Relaxed structures from a DFT study of these cases:
- an O vacancy with added S near the interface of amorphous Al2O3 on amorphous In3GaZn2O8
- an O vacancy near the interface of amorphous Al2O3 on amorphous In3GaZn2O8

They can include metastable forms and reference structures, such as a clean host or a free molecule. Learned potentials proposed many of the starting structures, and made any amorphous part.

A periodic cell (Al52Ga10In30O157SZn20, charge +3, net moment 1 μB), relaxed in r2SCAN:
270
Lattice="11 0 0 0 11 0 0 0 26.1985" pbc="T T T"
O 0.379 10.105 0.195
O 7.555 9.456 0.26
In 8.271 3.5 0.371
In 2.544 3.768 0.588
O 5.572 7.116 0.574
Zn 6.943 0.217 0.839
Zn 3.594 0.381 0.778
Ga 5.74 5.238 1.041
O 9.261 5.179 0.967
In 3.517 7.462 1.095
In 9.419 9.154 1.101
O 5.991 3.192 1.165
O 1.38 7.759 1.179
O 3.86 5.219 1.405
In 0.115 6.07 1.409
Zn 0.051 2.521 1.584
O 9.194 2.261 1.735
O 3.292 9.705 1.723
O 3.307 2.092 1.897
Zn 1.356 9.749 1.943
O 1.042 4.053 2.275
O 9.434 7.511 2.411
O 5.851 0.132 2.46
O 0.859 0.856 2.529
Zn 8.459 5.752 2.65
O 8.838 10.573 2.567
In 5.324 2.148 2.811
O 6.535 5.636 2.752
O 4.019 7.28 3.166
Ga 2.333 1.596 3.424
Zn 4.101 5.196 3.386
Ga 10.325 0.189 3.457
Zn 8.875 2.79 3.536
In 4.324 9.533 3.528
O 0.574 6.581 3.64
O 0.21 9.503 3.588
O 7.166 2.023 3.949
O 9.435 4.571 4.01
Ga 10.177 7.789 4.108
In 7.27 10.752 4.145
O 3.572 0.458 4.245
O 4.685 3.554 4.239
Zn 2.347 7.173 4.229
In 0.63 4.506 4.316
O 6.152 8.986 4.266
In 6.369 6.929 4.522
O 10.046 1.55 4.63
O 1.755 2.629 4.841
O 2.645 5.349 4.822
O 8.508 7.184 5.016
O 2.979 8.775 5.154
Zn 1.194 9.524 5.28
In 6.339 2.922 5.642
O 8.803 10.227 5.592
O 6.819 5.034 5.685
O 10.822 8.192 5.893
Zn 4.296 0.573 6.016
O 6.356 0.594 6.005
In 8.929 5.108 6.025
In 3.177 3.865 6.068
O 0.066 4.871 6.35
O 5.218 7.045 6.324
Zn 1.163 1.582 6.401
In 9.095 1.101 6.469
O 4.537 2.419 6.657
O 8.177 3.038 6.8
In 8.814 8.483 6.8
O 1.399 10.681 6.757
Zn 0.385 6.644 7.004
In 3.88 8.368 7.059
Zn 5.83 5.519 7.295
O 10.684 1.649 7.603
O 2.084 2.894 7.637
O 9.348 6.549 7.642
O 4.292 10.408 7.628
O 1.786 7.872 7.801
O 7.16 8.921 8.029
In 6.385 10.913 8.018
O 4.165 4.767 8.101
Ga 0.907 9.588 8.11
O 8.289 0.693 8.443
In 3.92 2.647 8.697
O 10.153 9.349 8.761
In 7.758 2.857 8.892
In 0.334 3.044 8.908
O 6.849 4.882 8.929
O 5.876 1.829 8.997
Zn 8.65 5.687 9.201
O 4.325 8.165 9.264
O 9.526 3.968 9.706
Zn 2.348 7.641 9.694
O 1.75 9.802 9.766
In 3.861 10.256 9.803
In 6.536 8.293 9.879
In 4.902 5.234 10.012
O 3.152 1.225 10.077
In 9.248 0.175 10.187
Ga 10.137 8.184 10.227
O 1.8 3.644 10.293
O 5.948 10.311 10.322
O 0.533 7.03 10.398
O 8.501 7.314 10.361
O 10.746 1.546 10.488
Zn 1.347 0.497 10.667
O 4.569 3.367 10.836
O 7.942 1.819 10.937
Zn 5.96 1.855 10.995
O 3.186 6.317 10.964
O 6.022 6.595 11.107
In 1.342 5.354 11.311
Ga 2.953 2.652 11.534
O 9.942 9.536 11.559
In 9.414 3.058 11.814
Zn 7.874 6.41 12.016
O 3.554 9.528 11.974
In 4.459 7.599 12.107
O 1.891 1.328 12.364
O 7.936 4.561 12.447
Zn 5.437 10.468 12.494
O 4.97 1.302 12.625
O 10.979 4.333 12.566
O 6.151 8.722 12.634
O 2.657 4.085 12.876
O 9.871 1.351 13.259
Ga 9.951 8.765 13.27
O 8.604 7.513 13.454
In 2.363 9.217 13.619
Ga 0.647 1.125 13.676
O 0.605 7.955 13.709
Al 1.161 3.976 13.823
O 3.527 7.261 13.935
O 5.424 4.087 14.043
Al 7.247 4.209 14.025
Zn 3.84 5.212 13.972
Ga 5.463 2.195 14.127
O 7.29 2.411 14.198
In 7.076 8.556 14.463
O 1.173 10.64 14.566
O 6.58 10.601 14.626
In 8.517 0.821 14.784
O 1.029 2.55 14.794
O 9.382 9.765 14.778
S 9.583 3.949 14.86
O 1.421 5.277 14.93
Al 0.762 6.898 15.155
O 7.308 5.588 15.307
O 3.179 9.387 15.576
O 5.105 1.567 15.877
O 9.494 2.722 15.895
O 4.076 5.794 15.937
O 10.203 7.15 15.931
Al 3.727 7.668 15.902
O 5.683 7.66 15.861
Al 6.082 0.097 16.265
Al 8.635 6.372 16.325
Al 9.813 8.906 16.301
Al 1.841 10.396 16.279
O 3.011 3.517 16.398
Al 5.783 5.759 16.363
O 2.008 7.123 16.35
Al 1.475 2.654 16.528
Al 2.439 5.269 16.536
O 8.134 8.186 16.632
O 7.783 0.378 16.782
O 1.859 1.033 16.93
Al 4.508 2.827 17.026
O 0.295 9.635 16.96
O 0.451 3.946 17.194
O 5.742 4.104 17.209
O 5.486 9.817 17.313
O 8.806 5.092 17.52
Al 6.479 8.233 17.476
Al 9.718 3.567 17.563
O 6.65 6.366 17.889
O 3.987 7.734 17.878
O 8.026 2.785 17.983
Al 7.226 4.342 18.175
O 2.608 10.166 18.154
O 2.444 5.298 18.32
Al 7.892 1.111 18.402
Al 4.138 9.392 18.401
O 4.178 1.904 18.463
Al 0.84 9.548 18.711
Al 2.482 1.019 18.809
O 1.445 2.496 18.941
Al 2.739 6.925 18.899
Al 1.11 4.308 19.088
O 6.439 0.498 19.186
O 1.345 7.933 19.174
O 6.816 8.511 19.206
O 9.379 0.772 19.316
O 10.118 3.385 19.323
O 10.165 9.024 19.296
O 10.983 5.666 19.425
O 0.835 0.145 19.6
Al 10.896 1.794 19.669
Al 7.206 6.784 19.698
O 7.478 4.719 19.89
Al 10.678 7.365 19.927
Al 5.042 1.455 20.007
O 8.911 6.777 20.036
Al 9.407 5 20.064
O 4.539 9.317 20.157
Al 6.38 9.926 20.35
Al 9.492 10.273 20.303
O 3.349 0.77 20.44
O 3.444 6.73 20.507
O 5.916 6.351 20.839
O 5.889 2.779 20.947
O 1.832 4.296 20.886
O 7.979 10.177 21.095
Al 6.085 4.597 21.328
Al 4.83 7.712 21.305
O 5.558 0.3 21.428
O 0.43 1.85 21.368
Al 0.961 0.139 21.555
Al 2.944 5.475 21.628
O 0.146 7.353 21.639
O 2.047 9.754 21.563
Al 3.778 10.366 21.569
O 9.785 4.656 21.746
O 10.411 10.36 21.778
O 6.206 8.727 21.936
Al 1.398 3.075 22.103
O 4.355 4.537 22.181
Al 6.465 1.624 22.303
Al 1.683 8.12 22.415
O 8.146 2.168 22.647
Al 0.154 5.729 22.604
O 3.657 8.308 22.558
Al 7.566 9.517 22.695
O 7.156 4.784 22.813
O 1.945 6.307 22.81
Al 8.713 3.892 22.917
O 2.788 2.372 22.979
O 0.7 4.048 23.331
O 3.965 10.875 23.358
O 1.032 0.366 23.471
Al 4.143 3.376 23.511
O 8.986 8.846 23.517
Al 10.447 9.962 23.489
O 7.037 0.035 23.604
O 5.585 2.352 23.686
Al 2.654 0.862 23.921
O 0.731 8.754 23.879
O 10.069 5.878 24.003
O 5.026 6.428 23.982
Al 6.552 5.722 24.224
Al 4.153 7.884 24.198
Al 8.472 1.393 24.262
Al 5.41 10.768 24.396
O 9.278 3.354 24.546
Al 9.297 7.341 24.503
O 9.821 0.302 24.583
O 7.582 7.048 24.85
O 5.416 9.052 24.797
Al 10.969 4.037 24.925
O 4.008 3.388 25.284
O 2.832 8.051 25.338
Al 0.5 0.687 25.382
O 2.318 0.753 25.6
Al 5.679 2.582 25.604
O 6.563 4.555 25.554
Al 1.035 8.421 25.648
O 7.445 1.754 25.671
O 0.375 2.437 25.825
Al 6.573 8.17 25.82
O 5.177 0.749 25.854
O 10.27 7.807 25.888
O 1.034 5.022 25.963

A periodic cell (Al52Ga10In30O157SZn20, charge +3, net moment 1 μB), relaxed in r2SCAN:
270
Lattice="11 0 0 0 11 0 0 0 26.1985" pbc="T T T"
O 0.358 10.103 0.197
In 8.284 3.489 0.334
O 7.541 9.443 0.26
In 2.533 3.761 0.585
O 5.571 7.103 0.591
Zn 6.913 0.203 0.815
Zn 3.569 0.37 0.759
Ga 5.74 5.223 1.041
O 9.255 5.164 0.983
In 3.508 7.445 1.094
In 9.412 9.146 1.091
O 5.977 3.184 1.161
O 1.367 7.756 1.189
O 3.856 5.207 1.407
In 0.109 6.06 1.403
Zn 0.051 2.505 1.568
O 9.192 2.246 1.708
O 3.292 9.696 1.717
O 3.312 2.076 1.89
Zn 1.354 9.739 1.934
O 1.043 4.03 2.275
O 9.443 7.499 2.407
O 5.858 0.111 2.459
O 0.867 0.833 2.519
O 8.852 10.556 2.565
Zn 8.463 5.736 2.661
In 5.328 2.129 2.802
O 6.537 5.618 2.761
O 4.022 7.272 3.163
Ga 2.34 1.57 3.408
Zn 4.113 5.189 3.378
Ga 10.337 0.165 3.455
Zn 8.888 2.786 3.502
In 4.339 9.52 3.51
O 0.587 6.553 3.645
O 0.228 9.484 3.599
O 7.181 2.013 3.925
O 9.457 4.553 4.027
Ga 10.202 7.771 4.093
In 7.292 10.73 4.125
O 3.588 0.444 4.241
O 4.704 3.546 4.237
Zn 2.357 7.155 4.228
In 0.648 4.479 4.323
O 6.161 8.971 4.273
In 6.383 6.913 4.522
O 10.067 1.553 4.597
O 1.782 2.604 4.832
O 2.658 5.329 4.826
O 8.533 7.157 5.005
O 2.991 8.762 5.15
Zn 1.207 9.503 5.29
In 6.382 2.914 5.621
O 8.856 10.211 5.556
O 6.849 5.021 5.687
O 10.85 8.153 5.894
Zn 4.344 0.554 5.999
O 6.404 0.574 5.982
In 3.235 3.825 6.029
In 8.958 5.085 6.04
O 5.235 7.015 6.323
In 9.129 1.096 6.427
Zn 1.212 1.54 6.383
O 0.102 4.823 6.391
O 4.602 2.396 6.649
O 8.211 3.03 6.791
In 8.851 8.45 6.754
O 1.404 10.648 6.779
Zn 0.411 6.613 7.013
In 3.91 8.363 7.036
Zn 5.872 5.498 7.298
O 10.713 1.682 7.551
O 2.163 2.846 7.608
O 4.327 10.396 7.614
O 9.376 6.525 7.657
O 1.815 7.841 7.808
O 7.203 8.888 7.943
In 6.429 10.89 7.989
O 4.225 4.736 8.105
Ga 0.965 9.554 8.142
O 8.337 0.672 8.391
In 3.993 2.621 8.687
In 0.412 3.093 8.805
O 10.22 9.334 8.837
In 7.828 2.846 8.883
O 6.917 4.874 8.948
O 5.953 1.816 8.991
O 4.379 8.143 9.231
Zn 8.715 5.684 9.255
O 9.611 3.938 9.709
Zn 2.403 7.627 9.687
In 6.551 8.25 9.768
O 1.851 9.757 9.782
In 3.964 10.229 9.829
In 4.955 5.206 10.01
In 9.32 0.068 10.074
O 3.26 1.198 10.082
O 1.87 3.632 10.248
O 6.058 10.275 10.218
Ga 10.201 8.176 10.33
O 10.848 1.435 10.378
O 0.592 7.018 10.449
O 8.543 7.335 10.387
Zn 1.474 0.464 10.671
O 4.646 3.342 10.835
O 8.048 1.807 10.901
O 3.255 6.315 10.933
Zn 6.035 1.713 10.96
O 6.059 6.591 11.095
In 1.433 5.334 11.299
Ga 3.029 2.681 11.518
O 9.993 9.577 11.598
In 9.727 2.739 11.689
O 3.622 9.546 12.045
Zn 7.731 6.891 12.136
In 4.482 7.578 12.139
O 1.978 1.366 12.338
O 0.094 4.128 12.441
O 5.23 1.321 12.671
O 6.189 8.643 12.685
Zn 5.387 10.423 12.798
O 2.716 4.143 12.867
O 8.236 5.003 12.934
O 9.982 1.354 13.32
Ga 9.954 9.016 13.397
O 8.59 7.784 13.576
Ga 0.784 1.153 13.695
In 2.358 9.141 13.655
Al 1.226 3.969 13.812
O 0.524 8.051 13.816
O 3.501 7.225 13.932
O 5.528 4.079 13.996
S 9.565 5.184 13.97
Zn 3.885 5.164 14.076
Ga 5.731 2.186 14.186
Al 7.249 4.344 14.333
O 7.564 2.605 14.511
O 1.216 10.639 14.547
In 7.008 8.656 14.613
O 6.228 10.564 14.669
O 1.054 2.585 14.775
O 1.216 5.335 14.844
O 9.387 9.973 14.913
In 9.003 1.168 15.229
Al 0.601 6.939 15.227
O 7.199 5.716 15.461
O 3.118 9.321 15.622
O 5.159 1.695 15.902
O 3.978 5.767 15.974
Al 3.62 7.617 15.966
O 5.577 7.699 15.963
O 10.08 7.236 16.099
Al 6.009 0.157 16.303
Al 1.838 10.406 16.285
O 2.862 3.505 16.395
O 1.897 7.063 16.397
Al 9.752 9.015 16.392
Al 5.67 5.851 16.499
O 10.301 2.061 16.638
Al 1.195 2.577 16.601
Al 2.185 5.184 16.6
Al 8.474 6.497 16.57
O 8.034 8.36 16.679
O 7.725 0.356 16.779
O 2.009 1.037 16.87
Al 4.393 2.911 17.015
O 0.288 9.683 16.976
O 0.507 4.237 17.163
O 5.665 4.192 17.294
O 5.409 9.893 17.389
Al 9.779 3.529 17.502
O 8.799 5.026 17.465
Al 6.404 8.342 17.531
O 7.995 2.759 17.866
O 6.758 6.464 17.891
O 3.946 7.733 17.924
Al 7.232 4.285 18.16
O 2.563 10.163 18.187
Al 7.87 1.115 18.39
O 2.48 5.292 18.382
Al 4.075 9.399 18.447
O 4.157 1.958 18.456
Al 2.478 1.05 18.733
Al 0.817 9.567 18.716
O 1.355 2.504 18.773
Al 2.698 6.922 18.929
Al 1.099 4.339 19.083
O 6.422 0.531 19.213
O 1.315 7.952 19.203
O 10.096 3.417 19.289
O 6.768 8.549 19.258
O 10.122 9.04 19.279
O 9.31 0.783 19.361
O 10.992 5.685 19.497
O 0.79 0.165 19.576
Al 10.84 1.793 19.59
Al 7.189 6.814 19.711
O 7.458 4.717 19.868
Al 10.658 7.387 19.94
Al 5.014 1.492 19.983
Al 9.396 4.996 20.046
O 8.896 6.782 19.997
O 4.501 9.336 20.195
Al 9.448 10.28 20.308
O 3.318 0.805 20.405
Al 6.341 9.964 20.381
O 3.424 6.745 20.528
O 5.9 6.371 20.842
O 5.864 2.806 20.937
O 1.847 4.251 20.857
O 7.946 10.169 21.125
O 0.412 1.871 21.298
Al 6.064 4.616 21.316
Al 4.794 7.726 21.327
O 5.519 0.334 21.439
Al 0.925 0.16 21.511
Al 2.919 5.461 21.612
O 2.026 9.782 21.561
Al 3.74 10.419 21.552
O 9.738 4.669 21.744
O 0.096 7.395 21.659
O 10.388 10.363 21.768
O 6.159 8.739 21.979
Al 1.374 3.064 22.084
O 4.338 4.547 22.185
Al 6.425 1.666 22.28
Al 1.666 8.127 22.411
Al 0.118 5.738 22.584
O 3.606 8.286 22.584
O 8.114 2.149 22.658
Al 7.546 9.494 22.713
O 7.132 4.776 22.806
O 1.9 6.293 22.774
Al 8.687 3.873 22.915
O 2.767 2.372 22.972
O 0.673 4.045 23.303
O 3.933 10.874 23.353
O 0.99 0.395 23.452
Al 4.118 3.381 23.509
O 8.98 8.837 23.516
Al 10.441 9.96 23.475
O 7.022 0.004 23.635
O 5.561 2.355 23.684
Al 2.617 0.862 23.908
O 0.732 8.77 23.885
O 10.082 5.888 24.014
O 5.011 6.42 24.008
Al 8.392 1.297 24.243
Al 6.539 5.712 24.223
Al 4.127 7.871 24.209
Al 5.375 10.753 24.39
O 9.262 3.398 24.545
Al 9.288 7.337 24.503
O 9.791 0.281 24.582
O 7.569 7.043 24.844
O 5.381 9.044 24.819
Al 10.955 4.059 24.903
O 3.991 3.385 25.283
Al 0.467 0.689 25.369
O 2.811 8.027 25.351
O 2.288 0.739 25.588
Al 5.662 2.581 25.6
O 6.556 4.544 25.553
Al 1.021 8.418 25.65
O 7.424 1.744 25.665
O 5.157 0.744 25.847
O 0.36 2.442 25.809
Al 6.555 8.157 25.82
O 10.261 7.798 25.889
O 1.03 5.02 25.96

A periodic cell (Al52Ga10In30O157SZn20, charge +2), relaxed in r2SCAN:
270
Lattice="11 0 0 0 11 0 0 0 26.1985" pbc="T T T"
O 0.34 10.103 0.199
O 7.54 9.465 0.255
In 8.244 3.514 0.362
In 2.529 3.784 0.584
O 5.548 7.134 0.564
Zn 6.915 0.223 0.815
Zn 3.563 0.384 0.757
O 9.228 5.19 0.968
Ga 5.725 5.258 1.027
In 3.493 7.474 1.093
In 9.405 9.151 1.085
O 5.974 3.203 1.153
O 1.351 7.764 1.169
O 3.846 5.232 1.399
In 0.087 6.076 1.389
Zn 0.039 2.512 1.584
O 9.178 2.27 1.716
O 3.275 9.715 1.721
O 3.293 2.092 1.882
Zn 1.339 9.745 1.94
O 1.027 4.056 2.256
O 9.437 7.515 2.405
O 5.849 0.133 2.451
O 0.855 0.854 2.526
O 8.843 10.565 2.566
O 6.519 5.653 2.743
Zn 8.448 5.756 2.662
In 5.316 2.148 2.8
O 4.001 7.296 3.156
Ga 2.332 1.593 3.419
Zn 4.115 5.213 3.382
Ga 10.325 0.175 3.464
Zn 8.871 2.792 3.523
In 4.319 9.538 3.523
O 0.581 6.587 3.629
O 0.224 9.502 3.602
O 7.16 2.025 3.933
O 9.435 4.572 4.004
Ga 10.187 7.791 4.105
In 7.274 10.753 4.138
O 3.585 0.47 4.24
O 4.69 3.562 4.223
Zn 2.347 7.182 4.245
In 0.637 4.515 4.302
O 6.151 8.989 4.255
In 6.383 6.937 4.531
O 10.041 1.554 4.61
O 1.758 2.635 4.829
O 2.658 5.352 4.814
O 8.521 7.188 5.011
O 2.986 8.788 5.163
Zn 1.197 9.527 5.31
In 6.346 2.934 5.629
O 8.823 10.221 5.577
O 6.832 5.048 5.674
O 10.832 8.188 5.893
Zn 4.321 0.576 6.016
O 6.38 0.587 6.003
In 8.947 5.1 6.032
In 3.182 3.869 6.068
O 0.089 4.894 6.323
O 5.215 7.042 6.315
Zn 1.168 1.597 6.404
In 9.101 1.104 6.453
O 4.552 2.426 6.641
O 8.179 3.044 6.77
In 8.834 8.479 6.804
O 1.377 10.694 6.783
Zn 0.403 6.652 7.014
In 3.913 8.39 7.07
Zn 5.853 5.531 7.297
O 10.672 1.731 7.565
O 2.106 2.881 7.633
O 9.373 6.544 7.644
O 4.308 10.422 7.624
O 1.815 7.884 7.806
O 7.202 8.889 8.048
In 6.414 10.893 8.023
O 4.202 4.759 8.108
Ga 0.952 9.597 8.155
O 8.319 0.688 8.417
In 3.946 2.652 8.694
O 10.202 9.36 8.814
In 7.794 2.857 8.876
O 6.888 4.89 8.908
O 5.91 1.858 8.983
In 0.367 3.017 8.957
Zn 8.689 5.689 9.22
O 4.383 8.192 9.269
O 9.533 3.944 9.672
Zn 2.42 7.661 9.693
O 1.827 9.8 9.797
In 6.604 8.315 9.948
In 3.945 10.251 9.854
In 4.974 5.207 10.022
O 3.243 1.221 10.089
In 9.298 0.163 10.155
O 1.945 3.666 10.224
O 6.036 10.356 10.237
Ga 10.186 8.201 10.297
O 0.6 7.068 10.416
O 8.568 7.3 10.405
O 10.83 1.49 10.462
Zn 1.446 0.508 10.69
O 7.995 1.779 10.912
O 4.64 3.364 10.906
O 3.257 6.323 10.92
Zn 5.998 1.715 10.97
O 6.085 6.57 11.11
In 1.408 5.365 11.251
Ga 3.013 2.714 11.523
O 9.941 9.575 11.589
In 9.358 3.025 11.864
Zn 7.938 6.432 12.082
In 4.513 7.555 12.133
O 3.618 9.518 12.051
O 0.034 4.145 12.268
O 2.007 1.407 12.363
O 7.93 4.563 12.482
O 6.225 8.686 12.576
O 5.222 1.291 12.7
Zn 5.424 10.417 12.803
O 2.584 4.297 12.938
O 9.971 1.445 13.343
Ga 9.891 8.927 13.348
O 8.627 7.572 13.529
In 2.349 9.135 13.627
Ga 0.765 1.183 13.676
Al 1.031 3.947 13.678
O 0.532 8.025 13.729
O 3.55 7.168 13.927
O 5.497 4.003 14.028
Al 7.272 4.301 14.089
Zn 3.919 5.101 14.084
Ga 5.748 2.14 14.213
O 7.571 2.559 14.492
In 7.019 8.506 14.518
O 1.236 10.663 14.519
O 0.272 5.266 14.614
O 6.266 10.429 14.675
O 1.098 2.634 14.758
O 9.37 9.914 14.853
S 9.735 4.621 15.012
Al 0.542 6.949 15.141
In 9.055 1.191 15.244
O 7.228 5.582 15.404
O 3.009 9.186 15.628
O 5.216 1.573 15.919
Al 3.652 7.506 15.892
O 5.587 7.601 15.909
O 4.047 5.665 16.005
O 1.936 6.71 16.099
O 10.181 7.329 16.125
Al 6.089 0.045 16.293
Al 8.693 6.324 16.309
Al 1.823 10.391 16.259
O 2.949 3.43 16.409
Al 9.706 9.036 16.388
Al 5.739 5.738 16.473
Al 1.25 2.547 16.595
O 8.037 8.21 16.597
O 10.398 2.017 16.71
O 7.807 0.302 16.776
O 2.063 1.009 16.844
Al 2.381 5.075 16.772
Al 4.478 2.802 17.012
O 0.265 9.714 16.958
O 0.659 4.253 17.142
O 5.713 4.081 17.29
Al 9.833 3.609 17.384
O 5.443 9.789 17.358
Al 6.443 8.215 17.486
O 8.811 5.144 17.66
O 8.063 2.791 17.785
O 3.833 7.69 17.861
O 6.575 6.382 17.963
Al 7.25 4.294 18.177
O 2.576 10.144 18.18
Al 7.903 1.151 18.352
Al 4.08 9.341 18.392
O 4.176 1.897 18.465
O 2.544 5.272 18.504
Al 2.507 1.019 18.726
Al 0.812 9.565 18.686
O 1.416 2.493 18.765
Al 2.701 6.923 19.003
Al 1.087 4.321 19.111
O 6.449 0.541 19.163
O 10.176 3.446 19.204
O 1.297 7.94 19.151
O 6.802 8.524 19.216
O 10.114 9.048 19.259
O 9.318 0.813 19.352
O 0.793 0.161 19.539
Al 10.861 1.8 19.517
O 0.008 5.707 19.472
Al 7.174 6.789 19.697
O 7.453 4.662 19.903
Al 10.63 7.391 19.921
Al 5.027 1.461 19.991
Al 9.395 5.003 19.965
O 8.879 6.777 20.028
O 4.514 9.3 20.152
Al 6.356 9.941 20.321
Al 9.448 10.301 20.281
O 3.309 0.781 20.422
O 3.412 6.764 20.592
O 1.82 4.267 20.892
O 5.898 6.352 20.853
O 5.853 2.775 20.96
O 7.946 10.179 21.09
O 0.413 1.871 21.251
Al 6.08 4.591 21.312
O 5.533 0.298 21.4
Al 4.818 7.713 21.354
Al 0.935 0.163 21.458
O 2.011 9.763 21.53
Al 3.743 10.372 21.535
O 0.107 7.397 21.634
O 9.762 4.65 21.675
Al 2.912 5.456 21.653
O 10.391 10.377 21.738
O 6.178 8.734 21.964
Al 1.343 3.055 22.085
O 4.336 4.538 22.197
Al 6.449 1.622 22.291
Al 1.655 8.13 22.401
O 8.123 2.192 22.64
Al 0.095 5.734 22.553
O 3.613 8.339 22.578
Al 7.544 9.533 22.687
O 7.137 4.793 22.811
O 1.883 6.3 22.803
Al 8.712 3.927 22.894
O 2.741 2.377 22.978
O 0.635 4.034 23.307
O 3.938 10.89 23.329
O 0.981 0.395 23.422
Al 10.442 9.998 23.448
Al 4.115 3.357 23.498
O 8.974 8.878 23.504
O 7.009 0.053 23.588
O 5.554 2.335 23.683
Al 2.606 0.849 23.883
O 9.979 5.884 23.93
O 0.718 8.785 23.872
O 5.011 6.471 23.958
Al 6.529 5.744 24.204
Al 4.127 7.918 24.204
Al 8.461 1.428 24.25
Al 5.378 10.797 24.372
O 9.258 3.352 24.539
Al 9.268 7.362 24.467
O 9.797 0.317 24.572
O 7.553 7.077 24.832
O 5.379 9.087 24.812
Al 10.959 3.996 24.915
O 3.983 3.392 25.276
O 2.804 8.053 25.342
Al 0.469 0.676 25.372
O 6.537 4.581 25.544
O 2.286 0.706 25.565
Al 5.654 2.588 25.594
Al 1.007 8.426 25.634
O 7.421 1.767 25.66
O 5.152 0.76 25.849
O 0.37 2.422 25.823
Al 6.547 8.19 25.808
O 0.998 5.015 25.942
O 10.25 7.792 25.862
